Relaxed point defects in Ba2Ca2Bi2S (I4/mmm)

Each is one defect in a periodic cell, named by the atoms that it adds and removes. Nearby atoms may have rearranged, and its site needn't be the most stable one. Unless it was free, the lattice is the bulk crystal's, which may come from another functional.

Ba in place of one S atom (Ba17Bi16Ca16S7, charge -1, atomic moments summing to 0.4 μB), relaxed in r2SCAN+rVV10:
56
Lattice="-10.5252 0 0 0 -10.5252 0 -5.2626 -5.2626 18.176" pbc="T T T"
Ca -2.714 -10.442 0.028
Ca -0.078 -7.809 0.031
S -10.522 -5.263 -0.002
Ca -7.891 -5.292 -0.001
S -5.26 -5.262 -0.002
Ca -5.227 -2.632 0
Ba -10.522 -0.001 -0.002
S -5.259 0 -0.002
Bi -7.923 -7.924 2.289
Bi -2.671 -7.85 2.326
Bi -7.856 -2.665 2.305
Bi -2.598 -2.599 2.288
Ba -10.527 -10.521 3.205
Ba -5.273 -10.519 3.155
Ba -5.26 -5.261 3.165
Ba -10.528 -5.248 3.155
Ba -7.906 -7.901 5.931
Ba -2.623 -7.9 5.915
Ba -7.908 -2.614 5.928
Ba -2.622 -2.617 5.93
Bi -10.519 -10.529 6.789
Bi -5.261 -10.523 6.777
Bi -10.524 -5.26 6.777
Bi -5.262 -5.261 6.794
Ca -10.522 -13.151 9.097
Ca -13.15 -10.525 9.092
Ca -7.894 -10.526 9.097
S -13.154 -7.894 9.086
Ca -10.523 -7.896 9.091
S -7.891 -7.893 9.086
Ca -5.26 -7.891 9.081
Ca -7.888 -5.261 9.076
Ca -2.632 -5.262 9.081
S -13.154 -2.631 9.086
S -7.891 -2.631 9.087
Ca -5.26 -2.636 9.075
Bi -10.52 -10.527 11.379
Bi -5.258 -10.527 11.396
Bi -10.521 -5.264 11.397
Bi -5.263 -5.259 11.384
Ba -13.161 -13.171 12.242
Ba -7.874 -13.174 12.246
Ba -7.877 -7.887 12.242
Ba -13.159 -7.888 12.258
Ba -10.521 -10.527 15.008
Ba -5.254 -10.54 15.018
Ba -10.507 -5.269 15.018
Ba -5.254 -5.266 14.968
Bi -13.111 -7.937 15.847
Bi -13.183 -13.19 15.885
Bi -7.924 -13.123 15.868
Bi -7.858 -7.864 15.885
Ca -15.7 -7.98 18.142
Ca -13.067 -5.346 18.145
Ca -10.554 -13.155 18.173
Ca -7.892 -10.494 18.173

Ba in place of one Bi atom (Ba17Bi15Ca16S8, charge +1), loosely relaxed in r2SCAN+rVV10:
56
Lattice="-10.5252 0 0 0 -10.5252 0 -5.2626 -5.2626 18.176" pbc="T T T"
S -5.261 -10.524 0.023
Ca -10.518 -7.893 0.003
S -10.523 -5.265 0.023
Ca -2.632 -0.007 0.003
Bi -7.874 -7.879 2.239
Bi -2.645 -2.65 2.239
Bi -2.639 -7.885 2.26
Bi -7.887 -2.639 2.261
Ba -10.525 -10.523 3.111
Ba -5.263 -5.263 3.05
Ba -5.261 -10.528 3.171
Ba -10.522 -5.265 3.171
Ba -7.776 -7.779 5.837
Ba -2.723 -7.8 5.821
Ba -7.809 -2.714 5.827
Ba -2.747 -2.75 5.836
Bi -5.263 -5.266 6.735
Bi -5.257 -10.527 6.802
Bi -10.524 -5.265 6.801
Ba -10.539 -10.516 7.382
S -7.938 -13.107 9.008
S -13.099 -7.949 9.003
S -7.919 -7.922 8.987
Ca -5.249 -7.786 9.015
Ca -7.779 -5.253 9.019
Ca -2.736 -5.272 9.016
Ca -5.266 -2.748 9.019
S -13.123 -2.602 8.986
Ca -7.486 -10.515 9.286
Ca -3.042 -10.536 9.301
Ca -10.511 -7.484 9.298
Ca -10.529 -3.037 9.292
Bi -10.526 -10.522 11.139
Bi -5.259 -5.266 11.34
Bi -5.267 -10.527 11.529
Bi -10.524 -5.262 11.53
Ba -13.177 -13.178 12.247
Ba -7.874 -7.873 12.248
Ba -7.892 -13.159 12.253
Ba -13.174 -7.875 12.253
Ba -10.528 -10.522 14.936
Ba -5.272 -5.253 15.018
Ba -5.262 -10.524 15.086
Ba -10.527 -5.265 15.083
Bi -13.152 -13.157 15.827
Bi -7.892 -13.158 15.841
Bi -13.153 -7.899 15.837
Bi -7.892 -7.901 15.827
S -10.523 -10.524 18.077
S -5.259 -5.267 18.147
Ca -10.529 -13.156 18.155
Ca -13.154 -10.53 18.155
Ca -7.891 -10.523 18.155
Ca -10.521 -7.893 18.156
Ca -5.265 -7.898 18.173
Ca -13.152 -5.26 18.17

Ba in place of one Bi atom (Ba17Bi15Ca16S8, charge +3, atomic moments summing to 0.5 μB), loosely relaxed in r2SCAN+rVV10:
56
Lattice="-10.5252 0 0 0 -10.5252 0 -5.2626 -5.2626 18.176" pbc="T T T"
S -5.26 -10.524 0.033
S -10.522 -5.264 0.033
Bi -7.886 -7.891 2.271
Bi -2.625 -7.901 2.293
Bi -7.894 -2.631 2.286
Bi -2.635 -2.639 2.269
Ba -5.271 -5.259 3.006
Ba -10.512 -10.536 3.068
Ba -5.261 -10.526 3.126
Ba -10.522 -5.267 3.127
Ba -7.74 -7.753 5.797
Ba -2.8 -7.722 5.801
Ba -2.773 -2.788 5.803
Ba -7.783 -2.745 5.808
Bi -5.219 -10.525 6.827
Bi -10.527 -5.305 6.827
Bi -5.26 -5.262 6.758
Ba -10.608 -10.448 7.516
S -13.089 -13.09 8.94
S -7.96 -7.96 8.939
S -7.959 -13.09 8.961
S -13.074 -7.977 8.955
Ca -5.256 -7.79 9.048
Ca -7.779 -5.262 9.048
Ca -2.737 -5.268 9.046
Ca -5.261 -2.748 9.045
Ca -7.454 -10.524 9.377
Ca -3.083 -10.534 9.422
Ca -10.517 -7.442 9.419
Ca -10.526 -3.069 9.378
Bi -10.52 -10.528 11.136
Bi -5.258 -5.267 11.319
Bi -5.273 -10.527 11.586
Bi -10.525 -5.251 11.585
Ba -13.183 -13.192 12.297
Ba -7.871 -13.18 12.309
Ba -13.188 -7.864 12.311
Ba -7.859 -7.869 12.298
Ba -10.526 -10.524 14.955
Ba -5.268 -5.258 15.049
Ba -5.261 -10.53 15.117
Ba -10.522 -5.266 15.118
Bi -13.154 -13.157 15.842
Bi -7.895 -7.898 15.844
Bi -7.894 -13.157 15.857
Bi -13.153 -7.898 15.853
Ca -10.528 -13.157 18.146
Ca -13.155 -10.532 18.145
S -10.522 -10.524 18.083
Ca -7.889 -10.524 18.146
Ca -10.521 -7.891 18.144
Ca -15.782 -13.154 18.17
Ca -5.264 -7.899 18.161
Ca -13.151 -5.26 18.161
Ca -7.895 -5.268 18.169
S -5.26 -5.265 18.161

Ba in place of one Bi atom (Ba17Bi15Ca16S8, charge +5), loosely relaxed in r2SCAN+rVV10:
56
Lattice="-10.5252 0 0 0 -10.5252 0 -5.2626 -5.2626 18.176" pbc="T T T"
S -5.26 -10.523 0.041
S -10.523 -5.262 0.041
Bi -7.918 -7.919 2.275
Bi -2.603 -7.922 2.283
Bi -7.915 -2.61 2.275
Bi -2.606 -2.607 2.276
Ba -10.51 -10.543 2.967
Ba -5.267 -5.261 3.001
Ba -5.263 -10.523 3.122
Ba -10.526 -5.261 3.122
Ba -7.66 -7.661 5.774
Ba -2.879 -7.647 5.77
Ba -7.673 -2.852 5.77
Ba -2.863 -2.864 5.774
Bi -5.237 -10.526 6.836
Bi -10.525 -5.288 6.835
Bi -5.265 -5.261 6.774
Ba -10.63 -10.427 7.603
S -13.055 -13.057 8.885
S -7.975 -13.076 8.91
S -13.05 -8.003 8.901
S -7.996 -7.996 8.885
Ca -5.26 -7.798 9.048
Ca -7.785 -5.268 9.048
Ca -2.73 -5.266 9.048
Ca -5.257 -2.743 9.046
Ca -7.43 -10.535 9.445
Ca -10.516 -3.096 9.445
Ca -3.12 -10.532 9.487
Ca -10.522 -7.407 9.485
Bi -10.519 -10.531 11.06
Bi -5.252 -5.272 11.296
Bi -5.277 -10.527 11.627
Bi -10.523 -5.249 11.627
Ba -13.201 -13.22 12.325
Ba -7.832 -13.216 12.33
Ba -13.206 -7.843 12.345
Ba -7.831 -7.849 12.325
Ba -10.526 -10.523 14.967
Ba -5.266 -5.261 15.03
Ba -5.26 -10.533 15.138
Ba -10.518 -5.267 15.139
Bi -13.155 -13.156 15.864
Bi -7.895 -13.156 15.87
Bi -13.159 -7.891 15.869
Bi -7.895 -7.897 15.865
Ca -10.525 -13.159 18.131
Ca -13.157 -10.522 18.135
S -10.522 -10.523 18.09
Ca -7.886 -10.526 18.131
Ca -10.529 -7.887 18.135
Ca -5.261 -7.899 18.139
Ca -13.148 -5.265 18.138
S -5.261 -5.262 18.129
Ca -5.261 -13.149 18.154
Ca -7.898 -5.265 18.154

Ba in place of one Bi atom (Ba17Bi15Ca16S8, charge -1, atomic moments summing to 0.6 μB), relaxed in r2SCAN+rVV10:
56
Lattice="-10.5252 0 0 0 -10.5252 0 -5.2626 -5.2626 18.176" pbc="T T T"
Ca -7.891 -10.529 0.032
S -5.262 -10.525 0.013
Ca -2.634 -10.521 0.039
Ca -10.526 -7.894 0.04
Ca -5.264 -7.89 0.013
S -10.526 -5.265 0.014
Ca -7.893 -5.262 0.017
Ca -2.636 -5.261 0.014
Ca -10.52 -2.636 0.033
Ca -5.262 -2.633 0.017
Bi -2.663 -7.861 2.233
Bi -7.86 -7.87 2.258
Bi -7.871 -2.652 2.254
Bi -2.654 -2.664 2.256
Ba -10.535 -10.515 3.077
Ba -5.263 -5.259 3.122
Ba -5.236 -10.532 3.209
Ba -10.519 -5.289 3.21
Ba -2.698 -7.825 5.844
Ba -7.826 -7.832 5.897
Ba -7.835 -2.687 5.878
Ba -2.693 -2.698 5.897
Ba -10.609 -10.446 6.548
Bi -5.258 -5.263 6.747
Bi -5.23 -10.525 6.845
Bi -10.524 -5.292 6.845
Ca -5.24 -7.832 9.029
Ca -7.821 -5.256 9.037
Ca -2.687 -5.283 9.034
Ca -5.266 -2.703 9.04
S -7.903 -13.146 9.088
S -13.119 -7.929 9.071
S -7.877 -7.892 9.078
S -2.631 -2.645 9.077
Ca -7.677 -10.522 9.186
Ca -2.852 -10.547 9.249
Ca -10.5 -7.672 9.249
Ca -10.527 -2.844 9.19
Bi -10.527 -10.523 11.247
Bi -5.253 -5.27 11.384
Bi -5.267 -10.526 11.482
Bi -10.523 -5.256 11.483
Ba -13.18 -13.18 12.246
Ba -7.892 -13.158 12.244
Ba -13.18 -7.87 12.246
Ba -7.868 -7.869 12.245
Ba -10.527 -10.523 14.989
Ba -5.276 -5.249 15.013
Ba -5.265 -10.53 15.067
Ba -10.524 -5.263 15.066
Bi -13.158 -13.161 15.838
Bi -7.889 -13.162 15.835
Bi -13.158 -7.894 15.837
Bi -7.889 -7.892 15.839
S -10.528 -10.523 18.101
S -5.261 -5.265 18.11

Ba in place of one Bi atom (Ba17Bi15Ca16S8, charge -3), relaxed in r2SCAN+rVV10:
56
Lattice="-10.5252 0 0 0 -10.5252 0 -5.2626 -5.2626 18.176" pbc="T T T"
Ca -7.896 -10.533 0.034
S -5.263 -10.525 0.027
Ca -5.269 -7.891 0.038
S -10.529 -5.265 0.027
Ca -2.638 -5.254 0.038
Ca -10.516 -2.632 0.034
Ca -2.63 -10.517 0.079
Ca -10.531 -7.899 0.079
Ca -7.893 -5.267 0.065
Ca -5.256 -2.636 0.065
Bi -7.874 -7.87 2.287
Bi -2.659 -7.865 2.264
Bi -7.865 -2.659 2.26
Bi -2.654 -2.65 2.288
Ba -10.508 -10.545 2.984
Ba -5.258 -5.268 3.166
Ba -5.293 -10.517 3.257
Ba -10.535 -5.231 3.259
Ba -2.609 -7.915 5.922
Ba -7.939 -2.586 5.918
Ba -7.87 -7.859 5.96
Ba -2.664 -2.654 5.962
Ba -10.525 -10.525 6.222
Bi -5.261 -10.522 6.847
Bi -10.53 -5.264 6.847
Bi -5.261 -5.263 6.79
S -13.16 -13.168 9.141
S -7.883 -7.89 9.14
Ca -5.255 -7.85 9.068
Ca -7.838 -5.262 9.06
Ca -2.674 -5.27 9.07
Ca -5.262 -2.686 9.06
S -7.881 -13.169 9.156
Ca -7.789 -10.532 9.159
Ca -2.732 -10.529 9.162
S -13.156 -7.895 9.156
Ca -10.523 -7.791 9.162
Ca -10.519 -2.734 9.159
Bi -10.521 -10.529 11.369
Bi -5.252 -5.272 11.413
Bi -5.255 -10.535 11.464
Bi -10.516 -5.269 11.464
Ba -13.162 -13.174 12.26
Ba -7.908 -13.143 12.259
Ba -13.166 -7.886 12.262
Ba -7.876 -7.889 12.26
Ba -10.537 -10.512 15.014
Ba -5.282 -5.242 14.997
Ba -5.249 -10.539 15.06
Ba -10.512 -5.277 15.061
Bi -7.899 -13.15 15.874
Bi -13.157 -13.149 15.873
Bi -13.157 -7.892 15.872
Bi -7.901 -7.893 15.873
S -10.529 -10.525 18.137
S -5.261 -5.266 18.056

Ba in place of one Bi atom (Ba17Bi15Ca16S8, charge +2, atomic moments summing to 0.3 μB), relaxed in r2SCAN+rVV10:
56
Lattice="-10.5252 0 0 0 -10.5252 0 -5.2626 -5.2626 18.176" pbc="T T T"
S -5.26 -10.524 0.012
S -10.523 -5.263 0.012
Bi -7.885 -7.89 2.258
Bi -2.635 -7.89 2.258
Bi -7.893 -2.632 2.266
Bi -2.634 -2.638 2.259
Ba -10.528 -10.52 3.013
Ba -5.264 -5.261 3.036
Ba -5.26 -10.526 3.135
Ba -10.523 -5.263 3.135
Ba -7.774 -7.778 5.849
Ba -2.757 -7.768 5.826
Ba -2.748 -2.753 5.849
Ba -7.784 -2.741 5.839
Bi -5.263 -5.262 6.725
Bi -5.241 -10.525 6.791
Bi -10.525 -5.285 6.792
Ba -10.555 -10.5 7.47
S -13.111 -13.115 8.988
S -7.938 -13.109 9.004
S -13.098 -7.95 8.999
S -7.933 -7.935 8.988
Ca -5.254 -7.781 9.036
Ca -7.774 -5.26 9.04
Ca -2.742 -5.268 9.037
Ca -5.262 -2.751 9.04
Ca -7.47 -10.522 9.31
Ca -3.061 -10.53 9.34
Ca -10.518 -7.465 9.337
Ca -10.523 -3.055 9.312
Bi -10.525 -10.523 11.145
Bi -5.258 -5.266 11.335
Bi -5.269 -10.527 11.548
Bi -10.524 -5.257 11.547
Ba -13.173 -13.181 12.271
Ba -7.88 -13.171 12.278
Ba -13.179 -7.872 12.279
Ba -7.87 -7.878 12.27
Ba -10.523 -10.526 14.958
Ba -5.27 -5.256 15.003
Ba -5.262 -10.529 15.081
Ba -10.523 -5.265 15.081
Bi -13.156 -13.159 15.826
Bi -7.89 -13.16 15.832
Bi -13.156 -7.895 15.832
Bi -7.891 -7.895 15.826
Ca -10.526 -13.154 18.132
Ca -5.259 -13.154 18.146
Ca -13.154 -10.528 18.134
S -10.524 -10.523 18.081
Ca -7.893 -10.526 18.132
Ca -10.523 -7.893 18.134
Ca -5.263 -7.898 18.142
Ca -13.15 -5.263 18.14
Ca -7.894 -5.266 18.146
S -5.259 -5.264 18.104

Ba in place of one Bi atom (Ba17Bi15Ca16S8, charge +4, atomic moments summing to 0.2 μB), relaxed in r2SCAN+rVV10:
56
Lattice="-10.5252 0 0 0 -10.5252 0 -5.2626 -5.2626 18.176" pbc="T T T"
S -5.233 -10.533 0.044
S -10.501 -5.273 0.042
Bi -7.858 -7.907 2.281
Bi -2.583 -7.917 2.288
Bi -7.865 -2.634 2.284
Bi -2.585 -2.635 2.282
Ba -10.471 -10.527 3.015
Ba -5.324 -5.255 2.981
Ba -5.199 -10.534 3.132
Ba -10.479 -5.274 3.128
Ba -2.898 -7.578 5.744
Ba -7.751 -7.805 5.81
Ba -2.87 -2.935 5.754
Ba -7.767 -2.719 5.799
Bi -5.054 -10.513 6.832
Bi -10.537 -5.269 6.826
Bi -5.304 -5.252 6.757
Ba -11.243 -10.459 7.499
S -13.037 -13.022 8.873
S -13.04 -8.009 8.916
S -7.937 -7.934 8.933
S -7.932 -13.104 8.956
Ca -5.24 -7.799 9.034
Ca -7.759 -5.254 9.019
Ca -2.692 -5.259 9.046
Ca -5.243 -2.715 9.017
Ca -7.587 -10.519 9.33
Ca -10.487 -3.048 9.441
Ca -10.487 -7.447 9.459
Ca -3.167 -10.522 9.66
Bi -10.545 -10.511 11.06
Bi -5.222 -5.25 11.289
Bi -5.416 -10.512 11.628
Bi -10.534 -5.244 11.605
Ba -13.195 -13.237 12.341
Ba -7.824 -13.215 12.33
Ba -7.832 -7.837 12.315
Ba -13.198 -7.807 12.354
Ba -10.498 -10.534 14.962
Ba -5.249 -10.535 15.126
Ba -10.488 -5.269 15.127
Ba -5.259 -5.266 15.05
Bi -13.131 -13.166 15.85
Bi -7.869 -13.168 15.868
Bi -13.13 -7.904 15.86
Bi -7.873 -7.905 15.856
Ca -10.499 -13.167 18.148
Ca -13.137 -10.542 18.11
S -10.501 -10.532 18.077
Ca -10.501 -7.898 18.125
S -15.756 -5.273 18.14
Ca -15.757 -13.163 18.158
Ca -7.868 -10.537 18.156
Ca -15.759 -7.908 18.163
Ca -13.123 -5.272 18.152
Ca -7.868 -5.28 18.156

Ba in place of one Bi atom (Ba17Bi15Ca16S8, charge -2, atomic moments summing to 0.3 μB), relaxed in r2SCAN+rVV10:
56
Lattice="-10.5252 0 0 0 -10.5252 0 -5.2626 -5.2626 18.176" pbc="T T T"
Ca -7.893 -10.534 0.036
S -5.263 -10.525 0.025
Ca -5.263 -7.89 0.031
S -10.528 -5.264 0.024
Ca -7.894 -5.261 0.039
Ca -2.638 -5.26 0.031
Ca -10.515 -2.635 0.038
Ca -5.262 -2.634 0.038
Ca -2.635 -10.513 0.058
Ca -10.535 -7.893 0.057
Bi -7.86 -7.861 2.263
Bi -2.666 -7.86 2.269
Bi -7.869 -2.656 2.269
Bi -2.664 -2.664 2.263
Ba -10.529 -10.521 3.021
Ba -5.255 -10.532 3.238
Ba -10.519 -5.274 3.236
Ba -5.261 -5.262 3.161
Ba -2.645 -7.882 5.933
Ba -7.819 -7.827 5.915
Ba -2.696 -2.703 5.915
Ba -7.889 -2.637 5.937
Ba -10.536 -10.51 6.335
Bi -5.264 -5.262 6.762
Bi -5.248 -10.523 6.863
Bi -10.527 -5.279 6.865
S -13.126 -13.129 9.09
S -7.921 -7.924 9.09
Ca -5.281 -7.843 9.07
Ca -7.84 -5.285 9.074
Ca -2.678 -5.244 9.07
Ca -5.239 -2.686 9.073
Ca -7.743 -10.563 9.185
Ca -2.768 -10.488 9.206
S -2.667 -7.858 9.181
Ca -10.562 -7.76 9.209
Ca -10.486 -2.783 9.184
S -7.853 -2.671 9.173
Bi -10.524 -10.526 11.335
Bi -5.261 -5.264 11.405
Bi -5.26 -10.527 11.478
Bi -10.523 -5.264 11.476
Ba -13.164 -13.161 12.246
Ba -7.887 -7.885 12.246
Ba -7.895 -13.156 12.283
Ba -13.18 -7.871 12.282
Ba -10.532 -10.518 15.009
Ba -5.28 -5.243 15.008
Ba -5.265 -10.532 15.069
Ba -10.52 -5.263 15.069
Bi -13.156 -13.162 15.853
Bi -7.89 -13.16 15.864
Bi -13.157 -7.894 15.866
Bi -7.889 -7.895 15.854
S -10.529 -10.523 18.126
S -5.263 -5.264 18.082

Ca in place of one S atom (Ba16Bi16Ca17S7, charge +2), loosely relaxed in r2SCAN+rVV10:
56
Lattice="-10.5252 0 0 0 -10.5252 0 -5.2626 -5.2626 18.176" pbc="T T T"
Ca -2.532 -10.529 0.045
S -5.259 -10.54 0.059
Ca -5.277 -7.916 0.079
S -10.527 -5.292 0.098
Ca -7.9 -5.268 0.13
S -5.265 -5.273 0.062
Ca -2.629 -5.32 0.136
Ca -7.987 -0.038 0.084
Ca -5.241 -2.638 0.174
Ca -10.543 -2.583 0.325
Bi -7.915 -7.952 2.329
Bi -2.609 -7.951 2.337
Bi -7.892 -2.637 2.384
Bi -2.629 -2.635 2.387
Ba -10.533 -10.525 3.232
Ba -5.251 -10.536 3.229
Ba -10.524 -5.347 3.25
Ba -5.267 -5.32 3.233
Ba -7.871 -7.957 6.004
Ba -2.648 -7.945 6
Ba -7.83 -2.665 5.97
Ba -2.692 -2.682 5.965
Bi -10.521 -10.563 6.835
Bi -10.52 -5.335 6.832
Bi -5.259 -10.58 6.882
Bi -5.259 -5.324 6.913
Ca -10.523 -2.668 8.875
Ca -7.862 -10.584 9.132
Ca -2.651 -10.584 9.115
Ca -10.522 -7.977 9.104
Ca -13.104 -5.329 9.111
Ca -7.942 -5.331 9.097
S -13.148 -2.696 9.135
S -7.897 -2.697 9.139
S -13.161 -7.956 9.178
S -7.885 -7.956 9.18
Ca -5.261 -7.948 9.16
Ca -5.259 -2.716 9.267
Bi -10.518 -10.51 11.426
Bi -10.522 -5.369 11.426
Bi -5.248 -10.636 11.559
Bi -5.25 -5.419 11.648
Ba -12.714 -13.177 12.201
Ba -8.355 -13.21 12.2
Ba -13.125 -7.91 12.318
Ba -7.92 -7.913 12.314
Ba -5.277 -13.334 13.85
Ba -10.51 -10.473 15.118
Ba -10.542 -5.318 15.109
Ba -5.257 -10.116 15.212
Ca -5.229 -5.959 15.393
Bi -13.101 -13.177 15.909
Bi -7.962 -13.153 15.924
Bi -13.157 -7.871 15.998
Bi -7.873 -7.85 15.983
Ca -15.77 -13.281 18.152

Ca in place of one S atom (Ba16Bi16Ca17S7, charge +4), loosely relaxed in r2SCAN+rVV10:
56
Lattice="-10.5252 0 0 0 -10.5252 0 -5.2626 -5.2626 18.176" pbc="T T T"
Ca -10.51 -7.884 0.019
Ca -7.914 -10.49 0.063
S -5.271 -10.509 0.053
Ca -2.632 -10.491 0.068
Ca -5.287 -7.882 0.116
S -10.535 -5.247 0.119
S -5.272 -5.239 0.063
Ca -2.637 -5.268 0.15
Ca -7.907 -5.231 0.163
Ca -5.252 -2.604 0.185
Ca -10.559 -2.615 0.289
Bi -7.97 -7.96 2.314
Bi -2.563 -7.966 2.304
Bi -7.956 -2.54 2.341
Bi -2.6 -2.551 2.359
Ba -5.271 -10.516 3.261
Ba -10.536 -5.305 3.283
Ba -5.256 -5.301 3.256
Ba -10.533 -10.514 3.395
Ba -7.857 -7.951 6.02
Ba -2.657 -7.955 6.017
Ba -7.813 -2.691 5.995
Ba -2.699 -2.685 5.985
Bi -10.512 -5.358 6.834
Bi -10.512 -10.586 6.877
Bi -5.251 -10.598 6.887
Bi -5.249 -5.339 6.892
Ca -10.511 -2.726 8.877
Ca -13.163 -10.608 9.124
Ca -7.857 -10.613 9.12
Ca -10.516 -7.978 9.093
Ca -13.104 -5.354 9.098
Ca -7.916 -5.357 9.106
S -13.137 -2.721 9.141
S -7.885 -2.723 9.141
S -13.155 -7.978 9.175
S -7.878 -7.982 9.176
Ca -5.253 -7.985 9.162
Ca -5.248 -2.723 9.257
Bi -10.508 -10.543 11.439
Bi -10.514 -5.398 11.43
Bi -5.239 -10.645 11.567
Bi -5.256 -5.446 11.663
Ba -12.693 -13.216 12.184
Ba -8.33 -13.236 12.186
Ba -13.074 -7.957 12.28
Ba -7.968 -7.983 12.281
Ba -5.247 -13.322 13.837
Ca -5.281 -6.082 14.979
Ba -10.527 -10.509 15.11
Ba -10.539 -5.297 15.078
Ba -5.27 -10.139 15.217
Bi -13.136 -13.173 15.967
Bi -7.897 -13.19 15.974
Bi -13.249 -7.781 16.049
Bi -7.831 -7.791 16.016

Ca in place of one S atom (Ba16Bi16Ca17S7, charge +3, atomic moments summing to 0.3 μB), loosely relaxed in r2SCAN+rVV10:
56
Lattice="-10.5252 0 0 0 -10.5252 0 -5.2626 -5.2626 18.176" pbc="T T T"
Ca -10.518 -7.94 0.004
Ca -7.948 -10.513 0.057
S -5.262 -10.52 0.053
Ca -2.579 -10.503 0.055
Ca -5.271 -7.894 0.095
S -10.529 -5.262 0.111
Ca -2.629 -5.279 0.149
S -5.266 -5.249 0.07
Ca -7.903 -5.252 0.151
Ca -5.257 -2.615 0.189
Ca -10.536 -2.592 0.292
Bi -7.942 -7.952 2.322
Bi -2.582 -7.954 2.325
Bi -7.924 -2.581 2.363
Bi -2.607 -2.582 2.365
Ba -10.526 -10.512 3.315
Ba -5.262 -10.515 3.251
Ba -10.527 -5.321 3.264
Ba -5.261 -5.314 3.262
Ba -7.861 -7.952 6.006
Ba -2.656 -7.954 6.006
Ba -7.814 -2.681 5.985
Ba -2.701 -2.682 5.982
Bi -10.516 -5.353 6.834
Bi -10.517 -10.578 6.855
Bi -5.254 -10.592 6.883
Bi -5.254 -5.335 6.903
Ca -10.517 -2.704 8.877
Ca -13.161 -10.602 9.117
Ca -7.868 -10.605 9.115
Ca -10.52 -7.984 9.099
Ca -13.104 -5.347 9.098
Ca -7.927 -5.349 9.107
S -13.143 -2.714 9.142
S -7.891 -2.716 9.143
S -13.159 -7.973 9.179
S -7.882 -7.975 9.179
Ca -5.257 -7.976 9.158
Ca -5.254 -2.718 9.258
Bi -10.516 -10.529 11.441
Bi -10.517 -5.39 11.425
Bi -5.245 -10.642 11.553
Bi -5.263 -5.448 11.682
Ba -12.699 -13.201 12.194
Ba -8.342 -13.221 12.199
Ba -7.958 -7.969 12.299
Ba -13.093 -7.938 12.301
Ba -5.257 -13.317 13.841
Ba -10.522 -10.491 15.115
Ca -5.286 -6.028 15.147
Ba -10.537 -5.302 15.09
Ba -5.257 -10.133 15.225
Bi -13.117 -13.168 15.94
Bi -7.922 -13.175 15.949
Bi -13.212 -7.817 16.016
Bi -7.858 -7.825 15.998

Ca in place of one Bi atom (Ba16Bi15Ca17S8, charge +1, atomic moments summing to 0.4 μB), relaxed in r2SCAN+rVV10:
56
Lattice="-10.5252 0 0 0 -10.5252 0 -5.2626 -5.2626 18.176" pbc="T T T"
Ca -7.894 -10.527 0.009
S -5.264 -10.522 0.008
S -10.525 -5.262 0.008
Ca -10.522 -2.633 0.009
Bi -2.653 -7.872 2.243
Bi -7.885 -7.886 2.265
Bi -7.895 -2.63 2.29
Bi -2.638 -2.639 2.265
Ba -10.562 -10.488 3.108
Ba -5.277 -5.246 3.067
Ba -5.252 -10.532 3.154
Ba -10.518 -5.273 3.154
Ba -2.722 -7.801 5.827
Ba -7.798 -7.806 5.882
Ba -7.833 -2.691 5.923
Ba -2.719 -2.726 5.882
Bi -5.261 -5.263 6.74
Bi -5.242 -10.528 6.803
Bi -10.522 -5.281 6.804
Ca -10.612 -10.44 7.154
S -13.102 -7.945 9.009
S -7.905 -7.931 9.02
Ca -5.246 -7.82 9.031
Ca -2.702 -5.274 9.033
S -13.118 -2.615 9.019
Ca -7.787 -5.279 9.062
Ca -5.244 -2.739 9.061
S -7.878 -2.647 9.087
Ca -7.598 -10.552 9.214
Ca -10.497 -2.924 9.217
Ca -2.966 -10.541 9.303
Ca -10.505 -7.559 9.304
Bi -10.532 -10.517 11.098
Bi -5.237 -5.287 11.367
Bi -5.278 -10.529 11.494
Bi -10.521 -5.247 11.494
Ba -13.167 -13.194 12.232
Ba -7.856 -7.882 12.233
Ba -7.87 -13.18 12.258
Ba -13.182 -7.869 12.251
Ba -10.524 -10.523 14.949
Ba -5.268 -5.26 15.023
Ba -5.26 -10.527 15.06
Ba -10.526 -5.268 15.06
Bi -13.155 -13.156 15.839
Bi -7.896 -13.156 15.833
Bi -13.155 -7.896 15.838
Bi -7.895 -7.896 15.839
Ca -10.527 -13.151 18.147
S -10.528 -10.519 18.086
Ca -7.895 -10.525 18.148
Ca -7.898 -15.783 18.17
Ca -5.266 -13.153 18.17
Ca -13.156 -10.522 18.154
Ca -10.53 -7.891 18.154
S -5.264 -5.262 18.15

Ca in place of one Bi atom (Ba16Bi15Ca17S8, charge +3), relaxed in r2SCAN+rVV10:
56
Lattice="-10.5252 0 0 0 -10.5252 0 -5.2626 -5.2626 18.176" pbc="T T T"
S -5.26 -10.524 0.006
S -10.522 -5.263 0.006
Bi -7.891 -7.895 2.283
Bi -2.63 -7.895 2.283
Bi -7.895 -2.629 2.282
Bi -2.629 -2.633 2.282
Ba -5.264 -5.262 3.008
Ba -10.523 -10.527 3.07
Ba -5.262 -10.524 3.106
Ba -10.524 -5.261 3.108
Ba -7.746 -7.744 5.825
Ba -2.788 -7.737 5.8
Ba -7.747 -2.78 5.803
Ba -2.781 -2.78 5.822
Bi -5.257 -10.524 6.8
Bi -10.525 -5.267 6.8
Bi -5.264 -5.265 6.757
Ca -10.548 -10.512 7.494
S -13.105 -13.107 8.951
S -7.931 -13.115 8.978
S -13.108 -7.939 8.979
S -7.938 -7.94 8.952
Ca -5.259 -7.794 9.066
Ca -7.79 -5.262 9.068
Ca -2.728 -5.262 9.065
Ca -5.259 -2.736 9.066
Ca -7.497 -10.528 9.342
Ca -10.524 -7.493 9.35
Ca -10.517 -3.028 9.345
Ca -3.035 -10.522 9.353
Bi -10.526 -10.523 10.962
Bi -5.26 -5.266 11.339
Bi -5.267 -10.527 11.544
Bi -10.523 -5.261 11.543
Ba -13.188 -13.194 12.269
Ba -7.857 -13.192 12.278
Ba -13.198 -7.852 12.278
Ba -7.855 -7.864 12.268
Ba -10.524 -10.526 14.942
Ba -5.267 -5.258 15.025
Ba -5.26 -10.528 15.076
Ba -10.523 -5.266 15.079
Bi -13.147 -13.152 15.832
Bi -7.898 -13.152 15.839
Bi -13.149 -7.904 15.836
Bi -7.899 -7.905 15.832
Ca -10.525 -13.156 18.133
Ca -13.155 -10.528 18.134
S -10.523 -10.522 18.076
Ca -7.889 -10.527 18.133
Ca -10.524 -7.89 18.134
Ca -5.263 -7.898 18.148
Ca -13.149 -5.263 18.147
S -5.258 -5.264 18.148
Ca -5.26 -13.153 18.157
Ca -7.895 -5.266 18.157
